Relaxed structures: Fm-3m Co2FeAl(111) on R-3m KSmS2(0001)

2 cells of Co2FeAl(111) on 2 of KSmS2(0001), with [10-1] along [1-210]; the film is strained by +3.1% and +3.1% in the plane and −3.4% along its normal. The learned potential PET-MAD placed the film on the substrate, for up to three pairs of terminations. DFT then relaxed up to 6 Å on each side of the interface, with the rest of the substrate held and the rest of the film rigid, and the same atoms of each slab alone.

The interface (8 Al, 16 Co, 8 Fe, 6 K, 12 S and 6 Sm atoms), relaxed in r2SCAN+rVV10:
56
Lattice="4.1143 0 0 0 7.1262 0 0 0 50.4" pbc="T T F"
K 2.057 3.595 7.623
S 4.114 2.396 9.433
S 2.056 5.921 9.479
Sm 2.056 1.159 10.871
Sm 4.11 4.771 10.936
S 4.113 0.022 12.357
S 2.056 3.542 12.357
K 0 2.375 14.475
K 2.057 5.938 14.475
S 2.057 1.188 16.6
S 0 4.751 16.6
Sm 0 0 18.118
Sm 2.057 3.563 18.118
S 0 2.375 19.636
S 2.057 5.938 19.636
K 2.057 1.188 21.761
K 0 4.751 21.761
S 0.001 0.012 23.845
S 2.058 3.49 23.918
Sm 2.058 5.943 25.349
Sm 0.001 2.306 25.439
S 0.001 4.777 26.764
S 2.058 1.071 27.074
K 2.059 3.655 28.444
Co 2.061 0.856 29.859
Co 0.004 4.776 30.215
Fe 0.004 2.147 30.893
Fe 2.061 5.824 31.014
Co 2.062 3.411 31.576
Co 0.004 6.92 31.581
Al 2.061 1.025 32.383
Al 0.004 4.557 32.533
Co 0.004 2.18 33.242
Co 2.062 5.774 33.303
Fe 2.062 3.372 34.07
Fe 0.004 6.954 34.075
Co 2.062 1.005 34.854
Co 0.005 4.564 34.896
Al 0.005 2.192 35.712
Al 2.062 5.755 35.712
Co 2.062 3.379 36.499
Co 0.005 6.942 36.499
Fe 2.062 1.004 37.286
Fe 0.005 4.567 37.286
Co 0.005 2.192 38.073
Co 2.062 5.755 38.073
Al 2.062 3.379 38.86
Al 0.005 6.942 38.86
Co 2.062 1.004 39.647
Co 0.005 4.567 39.647
Fe 0.005 2.192 40.434
Fe 2.062 5.755 40.434
Co 2.062 3.379 41.22
Co 0.005 6.942 41.22
Al 2.062 1.004 42.007
Al 0.005 4.567 42.007

The strained slab of Fm-3m Co2FeAl(111) alone (8 Al, 16 Co and 8 Fe atoms), relaxed in r2SCAN+rVV10:
32
Lattice="4.1143 0 0 0 7.1262 0 0 0 25.6" pbc="T T F"
Co 2.055 1.148 6.835
Co 4.112 4.711 6.835
Fe 4.112 2.338 7.64
Fe 2.055 5.901 7.64
Co 2.055 3.529 8.225
Co 4.112 7.092 8.225
Al 2.055 1.153 9.182
Al 4.113 4.716 9.182
Co 4.113 2.342 9.965
Co 2.055 5.905 9.965
Fe 2.055 3.529 10.759
Fe 4.113 7.092 10.759
Co 2.055 1.155 11.573
Co 4.112 4.718 11.573
Al 4.112 2.345 12.407
Al 2.055 5.908 12.407
Co 2.055 3.532 13.193
Co 4.112 7.095 13.193
Fe 2.055 1.157 13.98
Fe 4.112 4.72 13.98
Co 4.112 2.345 14.767
Co 2.055 5.908 14.767
Al 2.055 3.532 15.554
Al 4.112 7.095 15.554
Co 2.055 1.157 16.341
Co 4.112 4.72 16.341
Fe 4.112 2.345 17.128
Fe 2.055 5.908 17.128
Co 2.055 3.532 17.914
Co 4.112 7.095 17.914
Al 2.055 1.157 18.701
Al 4.112 4.72 18.701

The interface (8 Al, 16 Co, 8 Fe, 6 K, 12 S and 6 Sm atoms), relaxed in r2SCAN+rVV10:
56
Lattice="4.1143 0 0 0 7.1262 0 0 0 50.4" pbc="T T F"
K 2.057 3.595 7.542
S 4.114 2.396 9.352
S 2.056 5.921 9.398
Sm 2.056 1.159 10.79
Sm 4.11 4.771 10.855
S 4.113 0.022 12.276
S 2.056 3.542 12.276
K 0 2.375 14.394
K 2.057 5.938 14.394
S 2.057 1.188 16.519
S 0 4.751 16.519
Sm 0 0 18.037
Sm 2.057 3.563 18.037
S 0 2.375 19.555
S 2.057 5.938 19.555
K 2.057 1.188 21.68
K 0 4.751 21.68
S 2.05 3.573 23.763
S 4.107 7.115 23.76
Sm 4.106 2.354 25.267
Sm 2.048 5.964 25.307
S 2.049 1.193 26.773
S 4.104 4.749 26.775
K 2.043 3.562 28.591
Al 2.021 1.128 31.122
Al 4.081 4.7 31.163
Co 4.079 2.314 31.828
Co 2.023 5.896 31.862
Fe 2.022 3.505 32.534
Fe 4.079 7.067 32.629
Co 2.022 1.13 33.478
Co 4.079 4.691 33.499
Al 4.079 2.331 34.257
Al 2.022 5.879 34.27
Co 2.021 3.51 35.035
Co 4.079 7.078 35.037
Fe 2.021 1.143 35.866
Fe 4.078 4.695 35.87
Co 4.078 2.328 36.692
Co 2.021 5.891 36.692
Al 2.021 3.515 37.479
Al 4.078 7.078 37.479
Co 2.021 1.14 38.266
Co 4.078 4.703 38.266
Fe 4.078 2.328 39.053
Fe 2.021 5.891 39.053
Co 2.021 3.515 39.84
Co 4.078 7.078 39.84
Al 2.021 1.14 40.627
Al 4.078 4.703 40.627
Co 4.078 2.328 41.413
Co 2.021 5.891 41.413
Fe 2.021 3.515 42.2
Fe 4.078 7.078 42.2
Co 2.021 1.14 42.987
Co 4.078 4.703 42.987

The strained slab of Fm-3m Co2FeAl(111) alone (8 Al, 16 Co and 8 Fe atoms), relaxed in r2SCAN+rVV10:
32
Lattice="4.1143 0 0 0 7.1262 0 0 0 25.6" pbc="T T F"
Al 2.014 1.131 6.855
Al 4.071 4.694 6.855
Co 4.072 2.327 7.579
Co 2.014 5.89 7.579
Fe 2.014 3.505 8.289
Fe 4.072 7.068 8.289
Co 2.015 1.134 9.208
Co 4.072 4.697 9.208
Al 4.072 2.328 9.98
Al 2.015 5.891 9.98
Co 2.015 3.517 10.753
Co 4.072 7.08 10.753
Fe 2.015 1.139 11.582
Fe 4.072 4.702 11.582
Co 4.072 2.329 12.407
Co 2.015 5.892 12.407
Al 2.015 3.517 13.193
Al 4.072 7.08 13.193
Co 2.015 1.141 13.98
Co 4.072 4.704 13.98
Fe 4.072 2.329 14.767
Fe 2.015 5.892 14.767
Co 2.015 3.517 15.554
Co 4.072 7.08 15.554
Al 2.015 1.141 16.341
Al 4.072 4.704 16.341
Co 4.072 2.329 17.128
Co 2.015 5.892 17.128
Fe 2.015 3.517 17.914
Fe 4.072 7.08 17.914
Co 2.015 1.141 18.701
Co 4.072 4.704 18.701

The strained slab of Fm-3m Co2FeAl(111) alone (8 Al, 16 Co and 8 Fe atoms), relaxed in r2SCAN+rVV10:
32
Lattice="4.1143 0 0 0 7.1262 0 0 0 25.6" pbc="T T F"
Fe 2.053 1.231 6.884
Fe 4.11 4.794 6.884
Co 4.11 2.416 7.559
Co 2.053 5.979 7.559
Al 4.11 0.043 8.314
Al 2.053 3.606 8.314
Co 2.053 1.233 9.142
Co 4.11 4.796 9.142
Fe 4.11 2.417 9.998
Fe 2.053 5.98 9.998
Co 4.11 0.044 10.763
Co 2.053 3.607 10.763
Al 2.053 1.23 11.583
Al 4.11 4.793 11.583
Co 4.11 2.421 12.407
Co 2.053 5.984 12.407
Fe 4.11 0.045 13.193
Fe 2.053 3.608 13.193
Co 2.053 1.233 13.98
Co 4.11 4.796 13.98
Al 4.11 2.421 14.767
Al 2.053 5.984 14.767
Co 4.11 0.045 15.554
Co 2.053 3.608 15.554
Fe 2.053 1.233 16.341
Fe 4.11 4.796 16.341
Co 4.11 2.421 17.128
Co 2.053 5.984 17.128
Al 4.11 0.045 17.914
Al 2.053 3.608 17.914
Co 2.053 1.233 18.701
Co 4.11 4.796 18.701
